Relaxed structures from a DFT study of pyridine adsorbed on a free monolayer of h-BN

They can include metastable forms and reference structures, such as a clean host or a free molecule. Learned potentials proposed many of the starting structures, and made any amorphous part.

A slab (B25C5H5N26), relaxed in r2SCAN+rVV10 with the first atom held:
61
Lattice="12.5026 0 0 -6.2513 10.8276 0 0 0 21" pbc="T T F"
B 0 1.444 5.028
N 1.25 0.721 5.042
N 3.75 0.721 5.047
N 6.251 0.721 5.045
N 8.752 0.721 5.039
N 11.252 0.722 5.039
B 2.5 1.443 5.042
B 5.001 1.443 5.046
B 7.501 1.444 5.038
B 10.002 1.444 5.025
N 0 2.887 5.006
N 2.5 2.887 5.039
N 5.001 2.887 5.046
N 7.501 2.887 5.032
N 10.002 2.887 5.001
B -1.251 3.611 4.995
B 1.249 3.609 5.015
B 3.751 3.609 5.042
B 6.251 3.61 5.039
B 8.752 3.611 5.006
N -1.251 5.053 4.977
N 1.25 5.052 5.006
N 3.75 5.052 5.042
N 6.251 5.053 5.038
N 8.751 5.052 4.993
B -2.502 5.775 4.992
B -0.002 5.774 4.996
B 2.5 5.774 5.028
B 5.002 5.774 5.044
B 7.503 5.774 5.023
N -2.501 7.218 4.993
N 0 7.218 5.002
N 2.5 7.218 5.039
N 5.001 7.218 5.047
N 7.501 7.218 5.027
B -3.75 7.938 5.023
B -1.252 7.939 5.007
B 1.249 7.939 5.026
B 3.751 7.939 5.046
B 6.252 7.939 5.043
N -3.751 9.383 5.038
N -1.251 9.383 5.032
N 1.25 9.383 5.039
N 3.75 9.383 5.048
N 6.251 9.383 5.047
B -5.001 10.104 5.044
B -2.501 10.105 5.039
B -0.001 10.105 5.038
B 2.5 10.105 5.043
B 5.001 10.105 5.046
H 9.105 3.923 8.173
C -2.431 4.419 8.21
N -2.455 5.752 8.175
C -1.28 6.382 8.212
H -1.32 7.468 8.175
H -1.308 2.587 8.295
C -1.262 3.67 8.28
C -0.048 4.341 8.315
C -0.056 5.728 8.281
H 0.867 6.296 8.297
H 0.886 3.793 8.359

A slab (B25C5H5N26), relaxed in r2SCAN+rVV10 with the first atom held:
61
Lattice="12.5026 0 0 -6.2513 10.8276 0 0 0 21" pbc="T T F"
B 0 1.444 5.028
N 6.252 0.721 5.045
N 8.752 0.721 5.012
N 11.253 0.721 5.018
B 5.002 1.443 5.05
B 7.503 1.444 5.018
B 10.003 1.445 5.003
N 0.001 2.887 5.015
N 5.002 2.886 5.048
N 7.502 2.887 5.005
N 10.003 2.887 4.979
B -1.251 3.609 5.001
B 1.25 3.608 5.037
B 6.253 3.608 5.03
B 8.754 3.609 4.996
N -1.249 5.052 5.008
N 1.251 5.052 5.047
N 6.252 5.052 5.043
N 8.752 5.052 5.004
B -2.5 5.773 5.027
B -0.002 5.773 5.036
B 7.504 5.773 5.032
N -2.5 7.217 5.045
N 0 7.217 5.05
N 7.502 7.217 5.05
N 3.751 9.383 5.049
B 2.501 10.106 5.036
B 5.002 10.106 5.04
N 1.251 0.721 5.054
N 3.751 0.721 5.059
B 2.501 1.443 5.055
N 2.501 2.887 5.053
B 3.751 3.608 5.053
N 3.751 5.052 5.057
B 2.501 5.774 5.056
B 5.002 5.774 5.054
N 2.501 7.218 5.058
N 5.002 7.218 5.058
B -3.749 7.938 5.053
B -1.251 7.938 5.053
B 1.25 7.939 5.054
B 3.751 7.939 5.057
B 6.253 7.939 5.056
N -3.75 9.383 5.061
N -1.25 9.383 5.059
N 1.251 9.383 5.051
N 6.252 9.383 5.055
B -5 10.105 5.056
B -2.5 10.104 5.06
B 0 10.105 5.051
C -1.366 3.569 8.228
C 8.862 3.656 8.223
H -0.428 4.117 8.195
N -2.477 4.307 8.192
H 7.968 4.273 8.187
C 9.919 1.518 8.322
H -0.428 1.636 8.309
H 7.779 1.799 8.301
C 11.138 2.18 8.293
C 8.754 2.271 8.288
H 9.877 0.435 8.361

A slab (B25C5H5N26), relaxed in r2SCAN+rVV10 with the first atom held:
61
Lattice="12.5026 0 0 -6.2513 10.8276 0 0 0 21" pbc="T T F"
B 0 1.444 5.028
N 1.249 0.72 5.046
N 6.25 0.72 5.05
N 8.751 0.72 5.04
N 11.252 0.72 5.038
B 2.499 1.443 5.048
B 7.501 1.442 5.041
B 10.002 1.442 5.022
N -0.001 2.885 4.996
N 2.499 2.886 5.038
N 7.501 2.885 5.036
N 10.001 2.885 4.994
B -1.25 3.607 4.986
B 1.248 3.608 5.019
B 3.748 3.607 5.045
B 6.25 3.607 5.043
B 8.752 3.607 5.008
N -1.251 5.05 4.97
N 1.25 5.051 4.999
N 3.75 5.051 5.042
N 6.25 5.051 5.043
N 8.751 5.051 5.005
B -2.5 5.771 4.995
B -0.001 5.771 4.992
B 2.498 5.771 5.027
B 4.999 5.772 5.047
B 7.501 5.772 5.029
N -2.501 7.216 5.012
N -0.001 7.216 5.007
N 2.499 7.216 5.038
N 7.501 7.216 5.043
B -3.751 7.938 5.034
B -1.251 7.937 5.018
B 1.249 7.938 5.029
B 3.749 7.938 5.048
N -3.752 9.382 5.049
N -1.251 9.382 5.043
N 1.249 9.382 5.043
B -2.502 10.104 5.048
B -0.001 10.104 5.045
B 2.5 10.104 5.045
B 5 10.104 5.049
N 3.75 0.72 5.053
B 5 1.442 5.051
N 5 2.885 5.05
N 5 7.216 5.051
B 6.25 7.938 5.051
N 3.75 9.382 5.051
N 6.25 9.382 5.054
B -5.002 10.105 5.051
H -1.07 2.518 8.15
C -1.15 3.601 8.201
N 0 4.276 8.172
C -0.075 5.607 8.225
H 0.873 6.139 8.193
H 9.204 3.604 8.292
C -2.399 4.207 8.281
C -2.459 5.593 8.332
C -1.271 6.309 8.305
H -1.267 7.392 8.335
H -3.414 6.104 8.384

A slab (B25C5H5N26), relaxed in r2SCAN+rVV10 with the first atom held:
61
Lattice="12.5026 0 0 -6.2513 10.8276 0 0 0 21" pbc="T T F"
B 0 1.444 5.028
N 1.25 0.722 5.032
N 3.751 0.721 5.027
N 6.251 0.721 5.029
N 8.752 0.721 5.033
N 11.252 0.722 5.034
B 2.5 1.443 5.028
B 5.001 1.443 5.03
B 7.502 1.444 5.033
B 10.002 1.444 5.031
N 0 2.887 5.015
N 2.501 2.887 5.024
N 5.001 2.887 5.036
N 7.502 2.887 5.036
N 10.002 2.887 5.022
B -1.251 3.611 5.002
B 1.25 3.609 5.004
B 3.751 3.609 5.027
B 6.252 3.609 5.036
B 8.752 3.61 5.026
N -1.25 5.052 4.971
N 1.25 5.052 4.979
N 3.75 5.053 5.024
N 6.251 5.052 5.035
N 8.752 5.053 5.015
B -2.5 5.775 4.995
B -0.002 5.775 4.966
B 2.499 5.774 4.997
B 5.002 5.774 5.031
B 7.503 5.774 5.026
N -2.501 7.218 4.974
N 0 7.218 4.953
N 2.5 7.218 4.997
N 5.001 7.218 5.032
N 7.502 7.218 5.023
B -3.749 7.938 5.006
B -1.251 7.938 4.971
B 1.248 7.939 4.984
B 3.75 7.939 5.019
B 6.252 7.939 5.032
N -3.751 9.383 5.02
N -1.25 9.383 4.989
N 1.25 9.383 5.001
N 3.75 9.383 5.031
N 6.251 9.383 5.035
B -5.001 10.105 5.03
B -2.5 10.105 5.011
B -0.001 10.104 5.004
B 2.5 10.105 5.021
B 5.001 10.105 5.035
H -0.289 4.683 8.13
N -1.33 6.458 8.138
H -2.172 8.336 8.147
C -0.191 5.765 8.181
C -1.234 7.788 8.19
H 1.956 5.733 8.293
C 1.066 6.351 8.272
C 1.149 7.736 8.323
C -0.027 8.472 8.282
H -0.014 9.555 8.311
H 2.111 8.231 8.383
